Relaxed structures: Cmcm ScGe(111) on R-3m RbLuO2(10-11)

3 cells of ScGe(111) on 4 of RbLuO2(10-11), with [11-2] along [01-1-1]; the film is strained by +2.3% and −0.3% in the plane and −0.3% along its normal. The learned potential PET-MAD placed the film on the substrate, for up to three pairs of terminations. DFT then relaxed up to 6 Å on each side of the interface, with the rest of the substrate held and the rest of the film rigid, and the same atoms of each slab alone.

The interface (30 Ge, 28 Lu, 56 O, 28 Rb and 30 Sc atoms), relaxed in r2SCAN+rVV10:
172
Lattice="-1.6832 6.5175 0 -11.7826 -6.5175 0 0 0 48" pbc="T T F"
Rb -11.785 -1.903 6.633
Rb -5.052 -1.903 6.633
O -10.157 -0.649 8.347
O -6.676 -0.621 8.322
O -3.424 -0.649 8.347
O -1.627 5.896 8.322
Lu -8.419 0.314 9.192
Lu -1.687 0.314 9.192
Lu -11.781 0.405 9.269
Lu -5.048 0.406 9.269
O -11.803 -4.815 9.946
O -6.753 1.703 9.946
O -10.076 1.688 9.958
O -3.343 1.688 9.958
Rb -10.096 -2.651 10.296
Rb -6.741 -2.664 10.254
Rb -5.046 3.867 10.296
Rb -1.691 3.853 10.254
O -11.784 -0.381 11.238
O -8.412 -0.4 11.206
O -5.052 -0.38 11.238
O -1.679 -0.4 11.206
Lu -11.791 -5.61 12.02
Lu -10.092 0.906 12.024
Lu -6.741 0.908 12.02
Lu -3.359 0.906 12.024
O -10.098 -4.38 12.814
O -8.415 2.137 12.821
O -5.049 2.137 12.814
O -1.682 2.137 12.821
Rb -11.783 -2.174 13.456
Rb -8.416 -2.174 13.456
Rb -5.05 -2.174 13.456
Rb -3.366 4.344 13.456
O -11.783 -6.459 14.102
O -10.099 0.059 14.102
O -6.733 0.059 14.102
O -3.366 0.059 14.102
Lu -10.099 -5.215 14.898
Lu -8.416 1.303 14.898
Lu -5.05 1.303 14.898
Lu -1.683 1.303 14.898
O -11.783 -3.971 15.693
O -8.416 -3.971 15.693
O -6.733 2.546 15.693
O -3.366 2.546 15.693
Rb -10.099 -1.739 16.339
Rb -6.733 -1.739 16.339
Rb -3.366 -1.739 16.339
Rb -1.683 4.779 16.339
O -11.783 0.494 16.985
O -8.416 0.494 16.985
O -5.05 0.494 16.985
O -1.683 0.494 16.985
Lu -11.783 -4.78 17.78
Lu -10.099 1.737 17.78
Lu -6.733 1.737 17.78
Lu -3.366 1.737 17.78
O -10.099 -3.537 18.576
O -6.733 -3.537 18.576
O -5.05 2.981 18.576
O -1.683 2.981 18.576
Rb -11.783 -1.304 19.222
Rb -8.416 -1.304 19.222
Rb -5.05 -1.304 19.222
Rb -3.366 5.213 19.222
O -11.783 -5.589 19.868
O -10.099 0.928 19.868
O -6.733 0.928 19.868
O -3.366 0.928 19.868
Lu -10.099 -4.346 20.663
Lu -8.416 2.172 20.663
Lu -5.05 2.172 20.663
Lu -1.683 2.172 20.663
O -11.783 -3.102 21.459
O -8.416 -3.102 21.459
O -6.733 3.416 21.459
O -3.366 3.416 21.459
Rb -10.099 -0.869 22.105
Rb -6.733 -0.869 22.105
Rb -3.366 -0.869 22.105
Rb -1.683 5.648 22.105
O -1.688 1.382 22.72
O -10.077 -5.166 22.762
O -8.428 1.379 22.759
O -5.044 1.363 22.761
Lu -11.769 -3.941 23.526
Lu -8.408 -3.927 23.542
Lu -6.73 2.607 23.54
Lu -3.377 2.592 23.483
O -5.059 3.846 24.299
O -1.633 3.849 24.293
O -10.121 -2.731 24.433
O -6.735 -2.668 24.39
Rb -1.815 -0.381 24.842
Rb -11.825 -0.433 25.022
Rb -8.293 -0.395 25.05
Rb -5.076 -0.298 25.518
O -11.809 -4.774 25.572
O -3.344 1.818 25.608
O -6.726 1.912 25.625
O -10.057 1.726 25.656
Lu -4.967 3.137 26.303
Lu -1.751 3.095 26.262
Lu -10.05 -3.611 26.423
Lu -6.737 -3.39 26.381
O -3.327 4.37 26.726
O -8.472 -2.381 26.989
O -4.88 -2.3 27.385
O -11.91 -2.788 27.667
Rb -9.995 -0.412 27.713
Rb -0.658 0.019 27.776
Sc -4.378 -1.628 29.135
Sc -12.269 -3.14 29.615
Ge -10.023 -4.853 29.807
Ge -6.837 -0.474 29.849
Ge -3.461 3.763 29.815
Sc -8.966 1.078 30.426
Ge -2.742 1.424 30.415
Ge -6.189 -2.956 30.712
Sc -8.894 -2.35 30.722
Ge -11.263 -0.713 30.712
Sc -5.525 1.904 30.672
Sc -0.52 -0.21 30.84
Ge -4.49 -2.182 32.501
Ge -1.142 2.158 32.5
Sc -10.213 -5.009 32.684
Sc -6.842 -0.647 32.705
Ge -9.562 -0.027 32.714
Sc -3.46 3.642 32.683
Sc -3.458 0.334 33.237
Sc -11.915 -1.856 33.281
Sc -8.53 2.536 33.305
Ge -9.21 -2.526 33.418
Ge -5.804 1.869 33.401
Ge -0.803 -0.362 33.454
Ge -7.47 -1.731 35.215
Ge -12.519 0.441 35.215
Ge -4.103 2.614 35.215
Sc -4.762 -2.39 35.344
Sc -9.811 -0.218 35.344
Sc -1.395 1.955 35.344
Sc -9.822 -3.561 35.929
Sc -6.456 0.784 35.929
Sc -3.089 5.129 35.929
Ge -12.17 -2.048 36.058
Ge -3.753 0.125 36.058
Ge -8.803 2.297 36.058
Ge -10.46 -1.259 37.852
Ge -2.043 0.914 37.852
Ge -7.093 3.086 37.852
Sc -7.753 -1.933 37.986
Sc -12.803 0.24 37.986
Sc -4.387 2.412 37.986
Ge -10.077 -3.75 38.642
Sc -4.392 -0.939 38.551
Ge -6.71 0.595 38.642
Sc -9.441 1.234 38.551
Sc -1.025 3.406 38.551
Ge -3.344 4.94 38.642
Ge -8.444 -3.055 40.636
Sc -10.752 -1.408 40.585
Sc -2.336 0.764 40.585
Ge -5.078 1.29 40.636
Sc -7.386 2.937 40.585
Ge -1.711 5.635 40.636
Sc -10.663 -4.82 41.062
Sc -7.297 -0.475 41.062
Sc -3.93 3.87 41.062
Ge -4.515 -1.112 41.378
Ge -9.565 1.061 41.378
Ge -1.149 3.233 41.378

The strained slab of Cmcm ScGe(111) alone (30 Ge and 30 Sc atoms), relaxed in r2SCAN+rVV10:
60
Lattice="-1.6832 6.5175 0 -11.7826 -6.5175 0 0 0 25.6" pbc="T T F"
Ge -10.088 -4.867 7.045
Ge -6.722 -0.522 7.045
Ge -3.355 3.823 7.046
Sc -12.358 -3.314 7.374
Sc -3.942 -1.141 7.374
Sc -8.992 1.031 7.374
Ge -6.149 -2.915 7.739
Ge -11.199 -0.742 7.739
Ge -2.783 1.43 7.739
Sc -8.897 -2.383 7.854
Sc -0.481 -0.211 7.854
Sc -5.531 1.962 7.853
Ge -4.512 -2.198 9.794
Ge -9.561 -0.025 9.794
Ge -1.145 2.147 9.794
Sc -10.202 -5.013 9.861
Sc -6.835 -0.668 9.861
Sc -3.469 3.677 9.861
Sc -11.885 -1.847 10.438
Sc -3.469 0.325 10.438
Sc -8.519 2.498 10.438
Ge -9.18 -2.519 10.575
Ge -0.764 -0.346 10.575
Ge -5.814 1.826 10.575
Ge -7.473 -1.747 12.377
Ge -12.523 0.426 12.377
Ge -4.107 2.598 12.377
Sc -4.765 -2.406 12.506
Sc -9.815 -0.233 12.506
Sc -1.399 1.939 12.506
Sc -9.826 -3.577 13.091
Sc -6.459 0.768 13.091
Sc -3.093 5.113 13.091
Ge -12.173 -2.063 13.22
Ge -3.757 0.109 13.22
Ge -8.807 2.282 13.22
Ge -10.463 -1.275 15.014
Ge -2.047 0.898 15.014
Ge -7.097 3.071 15.014
Sc -7.757 -1.948 15.148
Sc -12.807 0.224 15.148
Sc -4.391 2.397 15.148
Sc -4.395 -0.954 15.713
Sc -9.445 1.218 15.713
Sc -1.029 3.391 15.713
Ge -10.08 -3.766 15.804
Ge -6.714 0.579 15.804
Ge -3.347 4.924 15.804
Sc -10.756 -1.424 17.747
Sc -2.34 0.749 17.747
Sc -7.389 2.921 17.747
Ge -8.448 -3.071 17.798
Ge -5.081 1.274 17.798
Ge -1.715 5.619 17.798
Sc -10.667 -4.836 18.224
Sc -7.3 -0.491 18.224
Sc -3.934 3.854 18.224
Ge -4.519 -1.127 18.54
Ge -9.568 1.045 18.54
Ge -1.152 3.218 18.54
